Relaxed structures: Ti5Ge3 on CdS(0001)

The contact is strained to fit the semiconductor's face, in one or more orientations, and the learned potential PET-MAD chose the terminations. DFT then relaxed each cell, with the semiconductor's middle held.

A periodic cell with two interfaces (Cd21Ge16S25Ti31), relaxed in r2SCAN:
93
Lattice="0 7.2232 0 -6.2555 -3.6116 0 0.2394 -3.2886 41.1963" pbc="T T T"
S -2.085 -1.204 1.277
S -4.17 2.408 1.277
S 0 2.408 1.277
Cd -4.17 0 2.111
Cd 0 0 2.111
Cd -2.085 3.612 2.111
S -4.17 0 4.666
S 0 0 4.666
S -2.085 3.612 4.666
Cd -2.085 -1.204 5.5
Cd -4.17 2.408 5.5
Cd 0 2.408 5.5
S -2.097 -1.156 8.048
S -0.048 2.392 8.048
S -4.204 2.426 8.101
Cd -4.235 -0.015 8.832
Cd -2.106 3.673 8.832
Cd -0.002 0 8.98
S -4.284 -0.388 11.414
S -1.809 3.901 11.414
S -0.625 0.359 11.473
Ti -2.695 1.554 11.521
S -4.482 2.585 12.4
Ti -2.286 -1.14 12.57
Ti -0.158 2.547 12.569
Ti -5.936 -3.798 13.949
Ti -4.383 0.695 13.873
Ti -2.795 3.446 13.872
Ge -4.361 -1.875 14.115
Ge -1.918 1.105 14.055
Ge -0.558 4.711 14.116
Ti -2.278 -1.084 15.297
Ti -0.202 2.511 15.298
Ge -4.375 -0.305 16.615
Ti -2.857 1.648 16.572
Ge -1.925 3.938 16.615
Ti -4.381 -2.898 16.681
Ge -0.59 0.338 16.656
Ti -5.938 1.628 16.681
Ti -2.309 -1.101 17.955
Ti -0.202 2.547 17.955
Ti -5.92 -3.807 19.307
Ge -4.392 -1.859 19.302
Ti -4.387 0.738 19.292
Ge -1.92 1.107 19.261
Ti -2.834 3.429 19.293
Ge -0.588 4.731 19.298
Ti -2.303 -1.069 20.619
Ti -0.228 2.531 20.617
Ti -4.408 -2.898 21.937
Ge -4.402 -0.293 21.916
Ti -5.95 1.656 21.924
Ge -1.946 3.96 21.92
Ge -0.612 0.353 21.967
Ti -2.866 1.655 21.95
Ti -2.342 -1.067 23.294
Ti -0.242 2.56 23.291
Ti -4.417 0.748 24.507
Ti -2.859 3.453 24.514
Ge -0.613 4.777 24.541
Ge -4.449 -1.86 24.554
Ge -1.917 1.113 24.571
Ti -5.898 -3.826 25.041
Ti -2.391 -1.017 26.061
Ti -0.312 2.591 26.074
S -2.084 -3.22 26.912
S -4.512 -0.186 26.917
Ti -3.105 1.798 26.927
Ti -4.47 -2.774 27.271
Ti 0.159 -1.951 27.301
Ge -0.777 0.514 27.473
S -4.326 -4.766 28.845
Cd -1.977 -0.863 29.476
Cd -0.063 4.167 29.918
Cd -4.209 -2.418 30.132
S -1.838 0.267 32.049
S -6.003 0.258 32.411
S -3.964 -3.312 32.489
Cd 0.138 -0.895 33.143
Cd -1.855 2.606 33.111
Cd -3.819 -0.853 33.172
S -6.016 -4.493 35.696
S -3.931 -0.881 35.696
S -1.846 2.731 35.696
Cd -3.931 -3.289 36.53
Cd -6.016 0.323 36.53
Cd -1.846 0.323 36.53
S -3.931 -3.289 39.085
S -6.016 0.323 39.085
S -1.846 0.323 39.085
Cd -6.016 -4.493 39.919
Cd -3.931 -0.881 39.919
Cd -1.846 2.731 39.919
